Relaxed point defects in TeInGaO6 (P321)

Each is one defect in a periodic cell, named by the atoms that it adds and removes. Nearby atoms may have rearranged, and its site needn't be the most stable one. Unless it was free, the lattice is the bulk crystal's, which may come from another functional.

O in place of one Ga atom (Ga8In9O55Te9, charge -3), loosely relaxed in r2SCAN:
81
Lattice="8.6647 0 -4.7122 -4.3324 7.5039 -4.7122 4.3324 7.5039 4.7122" pbc="T T T"
Ga 1.782 7.485 -7.073
Ga 5.67 9.787 -7.07
Ga 5.601 5.244 -7.015
O 1.476 9.197 -6.177
O 4.324 4.096 -6.059
O 0.282 6.616 -6.095
O 7.291 9.169 -6.144
O 7.071 4.303 -5.929
O 4.344 9.095 -5.876
O 5.52 11.512 -5.911
O 3.012 6.674 -5.795
O 5.723 6.735 -5.773
In 7.559 7.515 -4.774
In 2.793 4.766 -4.721
Te -4.247 7.503 -4.685
Te 4.345 7.571 -4.704
In 2.657 10.216 -4.667
In 7.095 12.267 -4.729
In 7.05 2.688 -4.634
In -0.95 7.461 -4.551
O 0.195 9.061 -3.884
O 7.369 0.809 -3.608
O 4.298 5.948 -3.63
O 0.935 6.992 -3.574
O -2.868 8.286 -3.625
O 5.816 8.263 -3.648
O 3.154 8.484 -3.644
O 8.647 13.435 -3.598
O 1.247 5.547 -3.461
O 7.178 10.568 -3.454
O 2.831 3.077 -3.444
O 8.667 3.416 -3.351
O 5.53 3.54 -3.447
O 8.914 8.391 -3.403
O 4.36 10.908 -3.37
O 5.785 13.316 -3.387
O -1.46 5.744 -3.257
O 7.244 5.82 -3.312
O 1.352 11.195 -3.327
Ga 1.294 2.206 -2.358
Te 4.322 2.484 -2.388
Ga 5.602 9.723 -2.374
Te 8.66 9.984 -2.401
Te 0.057 10.104 -2.383
Te 8.635 5.014 -2.272
Ga 5.596 5.28 -2.336
Ga 10.439 7.503 -2.334
Te 4.373 12.508 -2.338
Ga 1.343 12.842 -2.311
Te -0.075 4.909 -2.198
O 2.939 1.62 -1.404
O 1.261 3.89 -1.266
O 4.351 4.074 -1.313
O 7.134 4.406 -1.253
O 7.252 9.216 -1.346
O 10.047 9.171 -1.331
O 1.289 9.305 -1.258
O 5.625 11.496 -1.3
O 0.031 11.719 -1.287
O 8.917 6.59 -1.219
O 2.921 11.995 -1.215
O -0.031 1.561 -1.056
O 5.752 6.751 -1.067
O 4.321 9.087 -1.051
O 0.215 6.309 -1.04
O 3.053 6.575 -1.021
O 11.691 6.703 -1.048
O 1.492 14.269 -1.02
In 2.704 4.807 0.009
Te 4.301 7.465 0.003
In 7.494 7.524 0.018
In 2.705 10.229 -0.045
O 5.718 8.249 1.087
O 2.977 8.339 1.104
O 4.325 5.966 1.189
O 8.957 8.453 1.214
O 7.307 5.831 1.349
O 1.229 11.004 1.295
O 2.779 3.315 1.449
O 1.391 5.834 1.438
O 4.254 10.802 1.426

O in place of one Ga atom (Ga8In9O55Te9, charge -5), loosely relaxed in r2SCAN:
81
Lattice="8.6647 0 -4.7122 -4.3324 7.5039 -4.7122 4.3324 7.5039 4.7122" pbc="T T T"
Ga 1.82 7.523 -7.126
Ga 5.69 9.795 -7.092
Ga 5.6 5.264 -6.96
O 0.198 6.747 -6.267
O 1.461 9.202 -6.148
O 7.261 9.24 -6.086
O 4.26 4.147 -6.023
O 7.089 4.474 -6.013
O 5.581 11.547 -5.912
O 2.986 6.71 -5.785
O 5.709 6.815 -5.772
O 4.357 9.129 -5.848
In 7.284 2.848 -4.791
In 7.562 7.527 -4.755
Te -4.27 7.488 -4.712
Te 4.337 7.585 -4.694
In 2.725 10.238 -4.714
In 7.149 12.241 -4.709
In -0.982 7.358 -4.601
In 2.546 4.929 -4.459
O 0.644 5.917 -4.021
O 7.389 0.867 -3.651
O -2.899 8.337 -3.693
O 3.079 8.456 -3.668
O 2.931 2.923 -3.618
O 4.34 5.971 -3.636
O 5.792 8.289 -3.623
O 0.225 8.685 -3.626
O 8.611 13.456 -3.582
O 5.665 3.539 -3.459
O 8.912 8.43 -3.372
O 7.179 10.567 -3.431
O 4.374 10.908 -3.36
O 1.322 11.097 -3.399
O 5.801 13.314 -3.404
O 7.28 5.835 -3.311
O 8.623 3.389 -3.193
O -1.593 5.851 -3.245
Te 4.38 2.509 -2.471
O 2.031 4.892 -2.397
Te 0.085 5.087 -2.369
Te 0.048 10.042 -2.404
Ga 1.331 12.794 -2.358
Ga 1.313 2.326 -2.293
Ga 5.626 5.295 -2.338
Ga 10.44 7.533 -2.336
Ga 5.619 9.743 -2.337
Te 8.669 10.039 -2.342
Te 4.387 12.534 -2.346
Te 8.677 5.046 -2.249
O 2.983 1.721 -1.396
O 4.415 4.082 -1.353
O 7.256 9.193 -1.356
O 10.092 9.23 -1.324
O 5.641 11.543 -1.303
O 0.027 11.701 -1.349
O 2.915 11.999 -1.253
O -0.077 1.428 -1.194
O 7.176 4.481 -1.207
O 0.236 6.528 -1.2
O 8.935 6.635 -1.22
O 1.295 9.362 -1.211
O 5.776 6.775 -1.054
O 3.078 6.662 -0.974
O 11.658 6.664 -1.049
O 4.35 9.121 -1.013
O 1.47 14.221 -1.036
O 0.769 3.704 -0.886
In 2.566 4.764 -0.234
In 2.727 10.268 0
Te 4.336 7.485 0.057
In 7.499 7.558 0.054
O 5.735 8.261 1.138
O 2.982 8.367 1.128
O 4.335 5.947 1.177
O 9.032 8.447 1.175
O 2.828 3.251 1.328
O 7.296 5.776 1.294
O 1.203 11.035 1.291
O 1.391 5.838 1.398
O 4.311 10.857 1.39

O in place of one Ga atom (Ga8In9O55Te9, charge +2, atomic moments summing to 0.8 μB), loosely relaxed in r2SCAN:
81
Lattice="8.6647 0 -4.7122 -4.3324 7.5039 -4.7122 4.3324 7.5039 4.7122" pbc="T T T"
Ga 5.64 5.28 -7.082
Ga 1.748 7.517 -7.098
Ga 5.598 9.721 -7.078
O 4.373 4.134 -6.057
O 1.43 9.216 -6.078
O 7.243 9.167 -6.089
O 7.25 4.49 -5.958
O 0.262 6.597 -6.029
O 5.556 11.481 -6.001
O 5.754 6.753 -5.785
O 4.28 9.084 -5.824
O 2.941 6.712 -5.748
In 2.742 10.339 -4.764
In 7.09 2.747 -4.713
In 2.77 4.717 -4.724
In -1.104 7.505 -4.704
Te 4.343 7.507 -4.748
In 7.488 7.611 -4.652
In 7.06 12.24 -4.717
O 7.334 0.817 -3.646
O 4.263 5.957 -3.623
O -2.924 8.232 -3.633
O 5.666 8.284 -3.61
O 2.991 8.426 -3.606
O 8.624 13.408 -3.626
O 5.578 3.548 -3.457
O 1.296 5.716 -3.52
O 0.293 8.454 -3.468
O 2.847 3.05 -3.433
O 8.676 3.396 -3.392
O 7.285 5.857 -3.397
O 8.955 8.418 -3.412
O 7.195 10.551 -3.443
O 4.335 10.88 -3.37
O 1.234 11.029 -3.432
O 5.736 13.32 -3.384
O -1.377 5.825 -3.326
Te -0.022 9.965 -2.452
Te 4.358 2.517 -2.399
Te 0.027 4.914 -2.404
Te 8.683 5.012 -2.355
Ga 5.635 5.278 -2.398
Ga 5.648 9.777 -2.35
Te 8.693 10.011 -2.38
Ga 1.313 12.751 -2.355
Ga 1.355 2.208 -2.298
Ga 10.433 7.486 -2.329
Te 4.339 12.516 -2.342
O 1.691 7.129 -1.699
O 4.348 4.148 -1.355
O -0.005 11.581 -1.366
O 2.974 1.715 -1.322
O 1.28 3.971 -1.316
O 7.16 4.497 -1.317
O 8.957 6.582 -1.294
O 7.276 9.202 -1.343
O 10.092 9.191 -1.345
O 5.57 11.477 -1.29
O 2.847 11.953 -1.282
O 2.793 6.548 -1.166
O -0.027 1.564 -1.096
O 0.468 6.522 -1.143
O 11.685 6.647 -1.105
O 5.674 6.773 -1.108
O 4.247 9.054 -1.109
O 1.234 9.335 -1.132
O 1.416 14.238 -1.096
In 2.753 4.642 0.039
In 7.573 7.493 -0.011
In 2.777 10.302 0.003
Te 0.024 14.987 -0.005
Te 4.41 7.559 0.063
O 4.264 5.921 1.025
O 2.956 8.295 1.02
O 5.786 8.255 1.112
O 2.786 3.031 1.285
O 1.436 5.807 1.336
O 7.257 5.789 1.313
O 8.951 8.439 1.268
O 4.346 10.785 1.349
O 1.283 11.03 1.303

O in place of one Ga atom (Ga8In9O55Te9, charge -2, atomic moments summing to 0.9 μB), loosely relaxed in r2SCAN:
81
Lattice="8.6647 0 -4.7122 -4.3324 7.5039 -4.7122 4.3324 7.5039 4.7122" pbc="T T T"
Ga 5.604 5.283 -7.067
Ga 5.648 9.793 -7.072
Ga 1.778 7.504 -7.03
O 4.38 4.1 -6.091
O 1.444 9.202 -6.114
O 7.251 9.195 -6.105
O 0.286 6.608 -5.952
O 7.049 4.338 -5.934
O 4.332 9.1 -5.88
O 5.518 11.522 -5.934
O 3.033 6.666 -5.812
O 5.728 6.748 -5.793
In 2.899 4.702 -4.777
In 7.549 7.521 -4.77
Te -4.311 7.511 -4.703
Te 4.347 7.573 -4.71
In 2.712 10.258 -4.673
In 7.068 12.266 -4.723
In 7.034 2.699 -4.64
In -1.121 7.526 -4.636
O 3.143 8.497 -3.659
O 0.161 8.824 -3.739
O 7.327 0.816 -3.612
O 4.304 5.951 -3.639
O 1.339 6.823 -3.599
O -2.935 8.283 -3.628
O 5.807 8.271 -3.649
O 8.626 13.437 -3.618
O 2.838 3.074 -3.436
O 8.651 3.421 -3.358
O 5.527 3.534 -3.444
O 1.421 5.5 -3.387
O 8.922 8.397 -3.423
O 7.179 10.585 -3.441
O 1.297 11.132 -3.368
O -1.388 5.795 -3.298
O 7.239 5.822 -3.335
O 4.376 10.933 -3.342
O 5.762 13.342 -3.332
Ga 1.281 2.221 -2.371
Te 4.324 2.493 -2.373
Ga 10.428 7.503 -2.355
Ga 5.612 9.727 -2.361
Te 8.678 9.989 -2.424
Te 0.029 10.05 -2.379
Te 8.631 5.024 -2.29
Ga 5.594 5.293 -2.336
Te 4.365 12.523 -2.284
Ga 1.32 12.793 -2.317
Te -0.093 4.907 -2.164
O 2.909 1.671 -1.381
O 4.351 4.087 -1.317
O 7.134 4.43 -1.257
O 7.274 9.238 -1.344
O 10.051 9.175 -1.345
O 5.619 11.506 -1.254
O -0.009 11.696 -1.319
O 1.242 3.91 -1.242
O 8.911 6.598 -1.236
O 1.273 9.286 -1.249
O 2.886 11.981 -1.212
O -0.058 1.575 -1.071
O 0.221 6.397 -1.141
O 11.65 6.695 -1.055
O 5.763 6.759 -1.064
O 4.318 9.087 -1.059
O 3.063 6.57 -1.014
O 1.434 14.269 -1.039
In 2.703 10.208 -0.06
In 2.731 4.795 0.026
Te 4.314 7.474 0.002
In 7.503 7.526 0.02
O 2.987 8.341 1.106
O 5.722 8.266 1.083
O 4.335 5.967 1.189
O 8.938 8.434 1.268
O 1.251 11.021 1.275
O 2.778 3.242 1.397
O 1.379 5.837 1.405
O 7.308 5.844 1.394
O 4.269 10.851 1.413

O in place of one Ga atom (Ga8In9O55Te9, charge -4, atomic moments summing to 0.9 μB), loosely relaxed in r2SCAN:
81
Lattice="8.6647 0 -4.7122 -4.3324 7.5039 -4.7122 4.3324 7.5039 4.7122" pbc="T T T"
Ga 1.806 7.515 -7.116
Ga 5.689 9.795 -7.095
Ga 5.611 5.253 -6.969
O 0.201 6.722 -6.239
O 1.45 9.199 -6.138
O 7.259 9.24 -6.072
O 4.276 4.135 -6.01
O 7.154 4.423 -6.014
O 4.351 9.122 -5.868
O 5.565 11.537 -5.945
O 2.99 6.699 -5.803
O 5.712 6.784 -5.772
In 7.553 7.534 -4.753
In 7.152 2.799 -4.744
Te -4.275 7.499 -4.698
Te 4.333 7.579 -4.707
In 2.721 10.234 -4.706
In 7.129 12.251 -4.726
In -0.998 7.399 -4.613
In 2.589 4.882 -4.543
O 0.729 5.942 -3.985
O -2.895 8.313 -3.664
O 3.077 8.448 -3.679
O 7.37 0.859 -3.637
O 4.316 5.962 -3.64
O 5.785 8.283 -3.632
O 0.232 8.665 -3.597
O 8.616 13.449 -3.59
O 2.882 2.964 -3.539
O 5.611 3.538 -3.448
O 8.91 8.429 -3.374
O 7.174 10.578 -3.434
O 4.367 10.907 -3.374
O 1.313 11.092 -3.392
O 5.784 13.321 -3.414
O 8.659 3.412 -3.305
O -1.566 5.818 -3.279
O 7.259 5.833 -3.325
Te 4.356 2.494 -2.434
O 2.025 5.048 -2.407
Te 0.068 5.095 -2.381
Ga 5.609 9.74 -2.353
Te 0.056 10.029 -2.381
Te 8.654 10.033 -2.352
Te 4.375 12.53 -2.36
Ga 1.313 2.259 -2.317
Te 8.662 5.037 -2.283
Ga 5.608 5.297 -2.341
Ga 10.433 7.533 -2.342
Ga 1.326 12.791 -2.344
O 2.981 1.672 -1.377
O 4.385 4.086 -1.344
O 7.245 9.205 -1.347
O 10.061 9.214 -1.318
O 5.627 11.537 -1.316
O 0.022 11.701 -1.341
O 2.909 12.003 -1.253
O 7.165 4.448 -1.248
O 0.209 6.514 -1.2
O 8.926 6.616 -1.237
O 1.302 9.357 -1.187
O -0.063 1.51 -1.121
O 11.662 6.69 -1.053
O 5.763 6.771 -1.054
O 1.029 3.76 -1.022
O 4.353 9.131 -1.008
O 1.456 14.248 -1.046
O 3.055 6.685 -0.948
In 2.678 4.807 -0.102
In 7.506 7.537 0.03
In 2.733 10.279 0.006
Te 4.334 7.503 0.056
O 5.745 8.248 1.138
O 4.334 5.95 1.176
O 3.009 8.39 1.162
O 9.003 8.454 1.186
O 2.841 3.228 1.342
O 7.285 5.777 1.291
O 1.215 11.036 1.314
O 1.39 5.85 1.392
O 4.349 10.877 1.381

O in place of one Te atom (Ga9In9O55Te8, charge +2, atomic moments summing to 1.8 μB), loosely relaxed in r2SCAN:
81
Lattice="8.6647 0 -4.7122 -4.3324 7.5039 -4.7122 4.3324 7.5039 4.7122" pbc="T T T"
Ga 5.709 5.207 -7.019
Ga 1.634 7.397 -7.013
Ga 5.593 9.918 -6.989
O 4.321 4.158 -6.093
O 1.477 9.157 -6.129
O 7.184 9.172 -6.125
O 7.218 4.421 -5.96
O 0.237 6.502 -5.957
O 2.997 6.658 -5.871
O 5.723 6.771 -5.866
O 4.261 9.075 -5.89
O 5.553 11.579 -5.94
In -1.158 7.497 -4.751
Te 4.326 7.504 -4.764
In 7.114 2.722 -4.722
In 2.731 4.758 -4.736
In 7.494 7.509 -4.744
In 2.739 10.259 -4.729
In 7.072 12.26 -4.651
O 6.989 0.462 -4.135
O 8.807 13.227 -3.784
O 4.293 5.924 -3.67
O 2.968 8.322 -3.677
O 5.704 8.259 -3.669
O 2.906 3.063 -3.479
O 5.633 3.508 -3.465
O 0.214 8.406 -3.457
O 8.889 8.46 -3.465
O 1.19 10.99 -3.468
O 1.422 5.827 -3.364
O 7.138 10.556 -3.446
O 4.331 10.827 -3.369
O 8.626 3.45 -3.315
O -1.381 5.825 -3.34
O 7.24 5.865 -3.341
O 5.694 13.247 -3.327
Ga 1.437 2.304 -2.414
Te 4.406 2.506 -2.42
Ga 5.608 5.301 -2.358
Ga 1.766 7.512 -2.355
Ga 10.287 7.599 -2.417
Te -0.039 9.979 -2.406
Te 8.629 10.035 -2.395
Ga 1.288 12.661 -2.386
Te 0.038 5.015 -2.314
Te 8.628 5.075 -2.289
Ga 5.609 9.691 -2.34
Te 4.302 12.417 -2.301
O 3.012 1.694 -1.383
O 4.373 4.117 -1.37
O 1.354 9.177 -1.355
O 10.053 9.248 -1.367
O -0.068 11.613 -1.372
O 1.305 4.003 -1.291
O 0.287 6.582 -1.255
O 8.916 6.654 -1.256
O 7.255 9.195 -1.346
O 5.554 11.434 -1.252
O 2.812 11.825 -1.293
O 7.151 4.489 -1.242
O 2.98 6.692 -1.032
O 5.709 6.756 -1.032
O 4.276 9.066 -1.032
O 1.483 13.991 -0.929
O 0.435 1.71 -0.595
O 11.267 7.128 -0.473
In 2.767 4.769 0.011
In 7.483 7.503 0.039
In 2.734 10.219 0.033
O 0.439 14.262 0.005
Te 4.328 7.502 0.065
O 1.176 1.325 0.463
O 4.26 5.927 1.162
O 5.727 8.239 1.167
O 3.014 8.344 1.2
O 2.781 3.069 1.271
O 8.938 8.391 1.28
O 1.262 10.99 1.299
O 7.243 5.777 1.393
O 1.421 5.855 1.422
O 4.356 10.857 1.409

O in place of one Te atom (Ga9In9O55Te8, charge +4), loosely relaxed in r2SCAN:
81
Lattice="8.6647 0 -4.7122 -4.3324 7.5039 -4.7122 4.3324 7.5039 4.7122" pbc="T T T"
Ga 5.726 5.2 -6.992
Ga 1.622 7.385 -6.923
Ga 5.571 9.925 -6.889
O 4.353 4.147 -6.076
O 1.45 9.147 -6.08
O 7.174 9.174 -6.093
O 7.227 4.443 -5.969
O 0.239 6.471 -5.938
O 3.01 6.64 -5.866
O 5.712 6.776 -5.883
O 4.233 9.058 -5.878
O 5.547 11.583 -5.931
In 2.744 4.75 -4.755
In -1.114 7.49 -4.762
In 7.486 7.484 -4.753
In 7.052 2.814 -4.708
Te 4.325 7.492 -4.74
In 2.734 10.257 -4.72
In 7.034 12.206 -4.63
O 6.966 0.55 -4.042
O 8.817 13.245 -3.834
O 4.301 5.912 -3.664
O 2.958 8.312 -3.672
O 5.71 8.259 -3.674
O 2.94 3.052 -3.504
O 8.882 8.477 -3.5
O 1.147 10.966 -3.483
O 5.628 3.532 -3.414
O -1.392 5.828 -3.362
O 1.447 5.797 -3.353
O 0.203 8.382 -3.439
O 7.138 10.552 -3.412
O 4.326 10.822 -3.374
O 8.609 3.427 -3.284
O 7.244 5.876 -3.323
O 5.708 13.264 -3.32
Ga 1.461 2.309 -2.544
Ga 10.264 7.598 -2.542
Te 4.411 2.501 -2.397
Te -0.061 9.951 -2.4
Te 8.644 10.027 -2.385
Ga 1.277 12.622 -2.438
Te 0.038 5.012 -2.34
Te 8.629 5.076 -2.291
Ga 5.601 5.311 -2.331
Ga 1.779 7.502 -2.346
Ga 5.611 9.678 -2.332
Te 4.298 12.405 -2.315
O 2.99 1.644 -1.431
O 1.344 9.176 -1.357
O 10.103 9.226 -1.398
O -0.122 11.621 -1.409
O 1.282 3.928 -1.29
O 4.354 4.104 -1.348
O 0.295 6.559 -1.263
O 9.033 6.659 -1.251
O 7.278 9.18 -1.339
O 5.542 11.426 -1.254
O 2.774 11.862 -1.302
O 7.165 4.514 -1.212
O 2.982 6.672 -1.036
O 5.724 6.76 -1.039
O 4.269 9.062 -1.041
O 1.374 14.078 -0.96
O 0.48 1.818 -0.58
O 11.461 7.259 -0.339
In 2.763 4.756 0.01
Te 4.335 7.494 0.044
In 7.519 7.485 0.018
In 2.72 10.227 0.011
O 0.426 14.313 0.038
O 1.156 1.359 0.422
O 5.74 8.22 1.144
O 2.713 2.989 1.242
O 4.255 5.923 1.156
O 3.029 8.345 1.182
O 9.001 8.39 1.27
O 1.244 11.017 1.288
O 1.41 5.828 1.379
O 7.241 5.797 1.399
O 4.346 10.862 1.378

O in place of one Te atom (Ga9In9O55Te8, charge -2, atomic moments summing to 1.7 μB), loosely relaxed in r2SCAN:
81
Lattice="8.6647 0 -4.7122 -4.3324 7.5039 -4.7122 4.3324 7.5039 4.7122" pbc="T T T"
Te 4.326 7.508 -9.406
Ga 5.619 5.286 -7.099
Ga 1.734 7.516 -7.055
Ga 5.677 9.725 -6.983
O 4.356 4.14 -6.063
O 7.168 4.431 -6.045
O 7.313 9.133 -6.034
O 1.373 9.167 -6.032
O 5.518 11.331 -6.03
O 0.262 6.581 -5.947
O 2.98 6.66 -5.787
O 5.74 6.736 -5.799
O 4.265 9.026 -5.812
In 6.884 12.317 -4.847
In 7.012 2.788 -4.738
In 2.77 4.739 -4.708
In -1.152 7.525 -4.693
Te 4.348 7.471 -4.703
In 2.787 10.274 -4.74
In 7.575 7.321 -4.592
O 7.284 0.843 -3.645
O 4.298 5.904 -3.613
O -2.95 8.269 -3.598
O 3.008 8.331 -3.622
O 5.743 8.256 -3.642
O 8.59 13.439 -3.623
O 7.194 5.602 -3.476
O 8.911 8.482 -3.472
O 2.816 3.056 -3.43
O 8.669 3.376 -3.396
O 5.55 3.471 -3.418
O -1.393 5.806 -3.389
O 1.417 5.814 -3.377
O 0.286 8.422 -3.434
O 7.138 10.655 -3.446
O 1.263 10.998 -3.391
O 4.344 10.894 -3.334
O 5.715 13.333 -3.327
O 8.568 4.514 -2.59
Ga 1.282 2.221 -2.37
Te 4.311 2.483 -2.371
Ga 1.77 7.504 -2.361
Ga 5.639 9.75 -2.367
Te 0.007 9.993 -2.362
Te 8.639 10.047 -2.43
Te 0.015 5.002 -2.344
Ga 5.743 5.219 -2.322
Ga 10.34 7.469 -2.341
Te 4.326 12.51 -2.285
Ga 1.283 12.76 -2.335
O 7.261 9.23 -1.367
O 10.063 9.27 -1.398
O 2.897 1.694 -1.33
O 1.238 3.988 -1.285
O 4.287 4.1 -1.346
O 0.261 6.59 -1.325
O 1.42 9.177 -1.339
O -0.015 11.624 -1.334
O 9.128 6.659 -1.18
O 5.571 11.5 -1.247
O 2.83 11.935 -1.242
O 6.975 4.516 -1.062
O 3 6.692 -1.087
O 11.719 6.687 -1.125
O 5.72 6.808 -1.121
O 4.3 9.106 -1.088
O 1.408 14.267 -1.059
O -0.034 1.611 -1.049
In 7.578 7.384 -0.107
In 2.718 4.752 0.05
Te 4.348 7.519 0.005
In 2.741 10.24 0.012
O 4.339 5.914 1.06
O 1.47 6.049 1.142
O 5.756 8.248 1.076
O 3.017 8.361 1.104
O 1.231 11.059 1.244
O 2.85 3.034 1.278
O 8.881 8.401 1.305
O 4.354 10.888 1.331
O 7.255 5.816 1.407

O in place of one Te atom (Ga9In9O55Te8, charge -4), loosely relaxed in r2SCAN:
81
Lattice="8.6647 0 -4.7122 -4.3324 7.5039 -4.7122 4.3324 7.5039 4.7122" pbc="T T T"
Ga 5.594 5.292 -7.11
Ga 1.729 7.531 -7.053
Ga 5.557 9.922 -7.075
O 7.155 4.418 -6.064
O 7.316 9.154 -6.134
O 4.348 4.166 -6.034
O 1.439 9.228 -6.031
O 0.255 6.581 -5.875
O 4.206 8.975 -5.884
O 2.966 6.645 -5.758
O 5.719 6.729 -5.79
O 5.44 11.2 -5.754
In 3.043 10.518 -4.914
In 6.767 12.362 -4.851
In 7.555 7.565 -4.759
In 2.792 4.737 -4.667
Te 4.324 7.498 -4.701
In -1.172 7.555 -4.69
In 7.224 2.826 -4.632
O 7.276 0.757 -3.709
O 8.952 3.238 -3.696
O 5.737 8.31 -3.68
O 8.573 13.401 -3.654
O 7.349 5.757 -3.626
O 4.344 5.911 -3.602
O -2.93 8.181 -3.61
O 3.025 8.332 -3.596
O 2.839 3.011 -3.466
O 9.771 6.042 -3.471
O 0.305 8.414 -3.454
O 5.594 3.5 -3.416
O -1.42 5.803 -3.407
O 1.39 5.807 -3.411
O 8.889 8.465 -3.381
O 7.144 10.641 -3.364
O 1.366 10.974 -3.391
O 4.334 10.875 -3.215
O 5.766 13.265 -3.156
O 8.543 5.622 -2.761
Ga 1.296 2.173 -2.417
Te 4.336 2.482 -2.363
Te -0.025 4.986 -2.386
Ga 1.769 7.487 -2.39
Te 0.058 10.009 -2.406
Te 8.639 10.047 -2.355
Ga 5.697 5.186 -2.291
Ga 5.651 9.724 -2.307
Ga 1.275 12.72 -2.336
Ga 10.329 7.515 -2.179
Te 4.334 12.484 -2.165
O 1.254 3.979 -1.416
O 4.217 4.102 -1.369
O 0.246 6.567 -1.355
O 10.117 9.345 -1.357
O 2.893 1.702 -1.332
O 1.388 9.128 -1.312
O 7.272 9.167 -1.308
O -0.003 11.6 -1.34
O -0.025 1.505 -1.171
O 11.835 6.61 -1.235
O 5.639 6.856 -1.196
O 2.828 11.908 -1.16
O 6.983 4.756 -1.082
O 4.248 9.071 -1.052
O 5.565 11.449 -1.137
O 1.447 14.208 -1.082
O 2.91 6.635 -1.047
O 9.414 6.754 -0.79
In 7.565 7.156 -0.176
Te 4.296 7.46 0.012
In 2.689 10.187 0.045
Te 0.032 14.977 -0.023
In 2.457 4.711 0.111
O 4.27 5.838 1.032
O 5.725 8.165 1.066
O 2.943 8.276 1.113
O 2.915 3.056 1.253
O 4.315 10.85 1.312
O 1.201 11.047 1.262
O 8.87 8.382 1.359
O 7.279 5.78 1.482

O in place of one Te atom (Ga9In9O55Te8, charge -6), loosely relaxed in r2SCAN:
81
Lattice="8.6647 0 -4.7122 -4.3324 7.5039 -4.7122 4.3324 7.5039 4.7122" pbc="T T T"
Ga 5.589 5.282 -7.063
Ga 1.72 7.59 -7.056
Ga 5.762 9.77 -6.988
O 7.389 9.101 -6.077
O 4.327 4.143 -6.035
O 4.261 8.879 -5.999
O 1.47 9.318 -6.041
O 7.179 4.444 -5.917
O 0.293 6.606 -5.888
O 2.944 6.657 -5.776
O 5.707 6.686 -5.737
O 5.457 11.112 -5.726
In 3.318 10.627 -5.278
In 6.748 12.43 -4.934
In 2.756 4.734 -4.667
Te -4.253 7.477 -4.719
In -1.116 7.53 -4.669
Te 4.293 7.51 -4.7
In 7.027 2.717 -4.649
In 7.546 7.396 -4.6
O 5.668 8.431 -3.756
O 7.3 0.74 -3.715
O 9.036 3.095 -3.585
O 4.214 5.95 -3.602
O -2.86 8.162 -3.592
O 3.003 8.372 -3.641
O 8.616 13.42 -3.631
O 5.378 3.591 -3.51
O 8.947 8.488 -3.453
O 4.606 0.941 -3.368
O 2.765 3.029 -3.433
O 0.332 8.419 -3.422
O -1.397 10.536 -3.435
O 7.165 10.682 -3.401
O 1.341 11.023 -3.362
O -1.406 5.792 -3.326
O 1.384 5.814 -3.346
O 4.323 10.94 -3.287
O 5.804 13.309 -3.194
O 7.113 6.195 -3.049
O 7.793 3.468 -2.851
Ga 1.286 2.206 -2.369
Te 4.308 2.496 -2.366
Ga 5.642 5.247 -2.392
Ga 10.38 7.356 -2.381
Ga 1.806 7.532 -2.381
Ga 5.634 9.776 -2.351
Te 0.093 10.036 -2.376
Te 8.633 10.026 -2.386
Ga 1.323 12.764 -2.407
Te -0.005 4.999 -2.277
Te 4.335 12.547 -2.249
O 4.147 4.132 -1.387
O 7.26 9.131 -1.391
O 10.082 9.288 -1.382
O 2.906 1.695 -1.303
O 1.256 3.987 -1.302
O 0.24 6.599 -1.294
O 5.514 6.986 -1.253
O 1.44 9.18 -1.307
O -0.019 11.635 -1.311
O 5.555 11.503 -1.188
O 2.847 11.987 -1.19
O -0.007 1.561 -1.079
O 2.958 6.764 -1.072
O 1.497 14.236 -1.069
O 4.26 9.204 -1.047
O 6.662 4.818 -0.869
O 9.499 6.65 -0.891
In 7.543 6.754 -0.831
Te 4.31 7.59 0.04
In 2.718 10.286 0.032
In 2.654 4.802 0.104
O 4.382 5.933 1.011
O 5.675 8.267 1.127
O 2.976 8.41 1.126
O 1.485 5.928 1.245
O 1.24 11.07 1.306
O 7.328 5.883 1.428
O 4.302 10.906 1.38
O 3.249 6.641 3.479

O in place of one Te atom (Ga9In9O55Te8, charge +3, atomic moments summing to 0.8 μB), loosely relaxed in r2SCAN:
81
Lattice="8.6647 0 -4.7122 -4.3324 7.5039 -4.7122 4.3324 7.5039 4.7122" pbc="T T T"
Ga 5.751 5.188 -6.979
Ga 1.624 7.394 -6.978
Ga 5.586 9.913 -6.954
O 4.332 4.172 -6.094
O 1.465 9.15 -6.108
O 7.182 9.181 -6.095
O 7.241 4.424 -5.958
O 0.228 6.499 -5.95
O 3.001 6.654 -5.876
O 5.72 6.774 -5.88
O 4.251 9.066 -5.889
O 5.527 11.569 -5.943
Te 4.326 7.5 -4.756
In 7.095 2.746 -4.718
In 2.734 4.759 -4.74
In -1.102 7.527 -4.732
In 7.494 7.5 -4.743
In 2.74 10.256 -4.731
In 7.017 12.228 -4.663
O 6.97 0.44 -4.199
O 8.813 13.277 -3.813
O 4.296 5.92 -3.672
O 2.97 8.321 -3.674
O 5.707 8.262 -3.673
O 2.919 3.056 -3.491
O 5.634 3.513 -3.452
O 8.888 8.478 -3.478
O 1.176 10.968 -3.473
O 1.434 5.832 -3.366
O 0.23 8.409 -3.428
O 7.136 10.57 -3.435
O 4.326 10.83 -3.369
O 8.619 3.432 -3.311
O -1.383 5.839 -3.343
O 7.227 5.862 -3.347
O 5.697 13.253 -3.318
Ga 1.451 2.316 -2.454
Ga 10.272 7.595 -2.458
Te 4.411 2.503 -2.417
Te -0.046 9.977 -2.383
Te 8.637 10.047 -2.397
Ga 1.293 12.615 -2.437
Te 0.054 5.02 -2.323
Te 8.613 5.07 -2.301
Ga 5.597 5.305 -2.343
Ga 1.78 7.519 -2.341
Ga 5.606 9.687 -2.335
Te 4.296 12.414 -2.301
O 3.006 1.677 -1.396
O 4.363 4.107 -1.363
O 10.07 9.253 -1.388
O -0.08 11.635 -1.37
O 1.302 3.978 -1.295
O 0.295 6.579 -1.256
O 8.927 6.652 -1.267
O 1.356 9.19 -1.34
O 7.265 9.204 -1.348
O 2.79 11.846 -1.294
O 7.145 4.493 -1.236
O 5.545 11.436 -1.249
O 2.982 6.684 -1.025
O 5.712 6.76 -1.029
O 4.274 9.066 -1.03
O 1.449 14.014 -0.921
O 0.464 1.717 -0.538
O 11.29 7.1 -0.504
In 2.763 4.758 0.017
In 7.494 7.509 0.032
In 2.734 10.228 0.034
O 0.431 14.272 -0.014
Te 4.33 7.501 0.065
O 1.184 1.286 0.485
O 4.263 5.926 1.173
O 5.73 8.237 1.17
O 3.015 8.345 1.197
O 2.77 3.043 1.279
O 8.973 8.39 1.273
O 1.252 11.029 1.288
O 1.409 5.841 1.406
O 7.24 5.787 1.395
O 4.359 10.867 1.395
